Relaxed structures: Cs2Cu2SSe

Films of Cs2Cu2SSe with (010) faces were cut to different thicknesses. Each has the bulk's composition, and bare surfaces. Indices refer to the conventional cell of the ordered crystal (Amm2). The in-plane lattice was held at the bulk's, and all atoms relaxed.

The (010) surface of Cs2Cu2SSe (Amm2), 5.4 Å film, relaxed in HSE06:
12
Lattice="5.2387 0 0 0 15.2657 0 0 0 15.679" pbc="T T F"
Cs 0 6.548 5.55
Cs 2.619 13.25 6.326
S 2.619 8.043 6.944
Cu 1.316 9.702 7.412
Cu 3.923 9.702 7.412
Se 0 3.881 7.836
Se 0 11.514 7.843
Cu 1.316 2.069 8.267
Cu 3.923 2.069 8.267
S 2.619 0.41 8.735
Cs 2.619 5.617 9.353
Cs 0 14.181 10.129

The (010) surface of Cs2Cu2SSe (Amm2), 5.4 Å film, relaxed in PBEsol:
12
Lattice="5.0667 0 0 0 14.9796 0 0 0 15.679" pbc="T T F"
Cs 0 6.513 5.44
Cs 2.533 12.929 6.465
S 2.533 7.913 6.9
Se 0 3.789 7.539
Cu 1.265 9.512 7.516
Cu 3.802 9.512 7.516
Se 0 11.279 8.14
Cu 1.265 2.023 8.163
Cu 3.802 2.023 8.163
S 2.533 0.423 8.779
Cs 2.533 5.439 9.214
Cs 0 14.003 10.239

The (010) surface of Cs2Cu2SSe (Amm2), 5.4 Å film, relaxed in r2SCAN:
12
Lattice="5.1209 0 0 0 15.1936 0 0 0 15.679" pbc="T T F"
Cs 0 6.596 5.367
Cs 2.56 13.125 6.508
S 2.56 8.073 6.836
Se 0 3.798 7.472
Cu 1.276 9.647 7.518
Cu 3.845 9.647 7.518
Cu 1.276 2.05 8.161
Cu 3.845 2.05 8.161
Se 0 11.395 8.207
S 2.56 0.476 8.843
Cs 2.56 5.528 9.171
Cs 0 14.193 10.312

The (010) surface of Cs2Cu2SSe (Amm2), 8.0 Å film, relaxed in HSE06:
18
Lattice="5.2387 0 0 0 15.2657 0 0 0 18.3581" pbc="T T F"
Cu 1.316 2.089 6.343
Cu 3.923 2.089 6.343
Se 0 3.944 6.461
Cs 2.619 12.527 6.641
S 2.619 0.397 6.658
Cs 0 7.18 6.769
Cs 0 0.328 9.179
Cs 2.619 3.914 9.179
S 2.619 8.052 9.179
Cu 1.323 9.783 9.179
Cu 3.915 9.783 9.179
Se 0 11.639 9.179
Cs 0 7.18 11.589
S 2.619 0.397 11.7
Cs 2.619 12.527 11.717
Se 0 3.944 11.897
Cu 1.316 2.089 12.015
Cu 3.923 2.089 12.015

The (010) surface of Cs2Cu2SSe (Amm2), 8.0 Å film, relaxed in PBEsol:
18
Lattice="5.0667 0 0 0 14.9796 0 0 0 18.3581" pbc="T T F"
Cu 1.268 2.046 6.41
Cu 3.799 2.046 6.41
Se 0 3.912 6.473
S 2.533 0.351 6.685
Cs 2.533 12.235 6.658
Cs 0 7.101 6.792
Cs 0 0.307 9.179
Cs 2.533 3.843 9.179
S 2.533 7.872 9.179
Cu 1.274 9.601 9.179
Cu 3.793 9.601 9.179
Se 0 11.469 9.179
Cs 0 7.101 11.566
S 2.533 0.351 11.673
Cs 2.533 12.235 11.7
Cu 1.268 2.046 11.948
Cu 3.799 2.046 11.948
Se 0 3.912 11.885

The (010) surface of Cs2Cu2SSe (Amm2), 8.0 Å film, relaxed in r2SCAN:
18
Lattice="5.1209 0 0 0 15.1936 0 0 0 18.3581" pbc="T T F"
Cu 1.282 2.077 6.361
Cu 3.839 2.077 6.361
Se 0 3.946 6.431
S 2.56 0.38 6.638
Cs 2.56 12.422 6.606
Cs 0 7.195 6.736
Cs 0 0.309 9.179
Cs 2.56 3.906 9.179
S 2.56 8.002 9.179
Cu 1.289 9.734 9.179
Cu 3.832 9.734 9.179
Se 0 11.601 9.179
Cs 0 7.195 11.622
S 2.56 0.38 11.72
Cs 2.56 12.422 11.752
Se 0 3.946 11.927
Cu 1.282 2.077 11.997
Cu 3.839 2.077 11.997

The (010) surface of Cs2Cu2SSe (Amm2), 10.7 Å film, relaxed in HSE06:
24
Lattice="5.2387 0 0 0 15.2657 0 0 0 21.0371" pbc="T T F"
Cs 0 7.056 6.145
Cs 2.619 12.767 6.33
Se 0 3.868 7.025
Cu 1.313 2.021 7.189
Cu 3.926 2.021 7.189
S 2.619 0.393 7.72
S 2.619 8.061 8.189
Cu 1.324 9.785 8.339
Cu 3.915 9.785 8.339
Se 0 11.633 8.524
Cs 2.619 4.335 9.567
Cs 0 15.263 9.932
Cs 0 7.63 11.105
Cs 2.619 11.968 11.47
Se 0 4 12.513
Cu 1.324 2.152 12.699
Cu 3.915 2.152 12.699
S 2.619 0.428 12.848
S 2.619 8.026 13.317
Cu 1.313 9.654 13.848
Cu 3.926 9.654 13.848
Se 0 11.501 14.012
Cs 2.619 5.135 14.707
Cs 0 14.689 14.892

The (010) surface of Cs2Cu2SSe (Amm2), 10.7 Å film, relaxed in PBEsol:
24
Lattice="5.0667 0 0 0 14.9796 0 0 0 21.0371" pbc="T T F"
Cs 0 6.964 6.175
Cs 2.533 12.507 6.362
Se 0 3.813 7.023
Cu 1.263 1.964 7.273
Cu 3.804 1.964 7.273
S 2.533 0.344 7.812
S 2.533 7.895 8.23
Cu 1.274 9.616 8.381
Cu 3.793 9.616 8.381
Se 0 11.472 8.59
Cs 2.533 4.232 9.589
Cs 0 14.969 10.01
Cs 0 7.479 11.027
Cs 2.533 11.722 11.448
Se 0 3.982 12.447
Cu 1.274 2.126 12.656
Cu 3.793 2.126 12.656
S 2.533 0.405 12.808
S 2.533 7.834 13.225
Cu 1.263 9.454 13.764
Cu 3.804 9.454 13.764
Se 0 11.303 14.014
Cs 2.533 5.017 14.675
Cs 0 14.454 14.863

The (010) surface of Cs2Cu2SSe (Amm2), 10.7 Å film, relaxed in r2SCAN:
24
Lattice="5.1209 0 0 0 15.1936 0 0 0 21.0371" pbc="T T F"
Cs 0 7.048 6.097
Cs 2.56 12.711 6.283
Se 0 3.855 7.002
Cu 1.274 2 7.246
Cu 3.846 2 7.246
S 2.56 0.375 7.771
S 2.56 8.021 8.205
Cu 1.289 9.747 8.343
Cu 3.831 9.747 8.343
Se 0 11.605 8.537
Cs 2.56 4.307 9.607
Cs 0 15.16 10.016
Cs 0 7.563 11.021
Cs 2.56 11.904 11.43
Se 0 4.008 12.5
Cu 1.289 2.15 12.694
Cu 3.831 2.15 12.694
S 2.56 0.424 12.832
S 2.56 7.972 13.266
Cu 1.274 9.597 13.791
Cu 3.846 9.597 13.791
Se 0 11.452 14.035
Cs 2.56 5.114 14.754
Cs 0 14.645 14.94
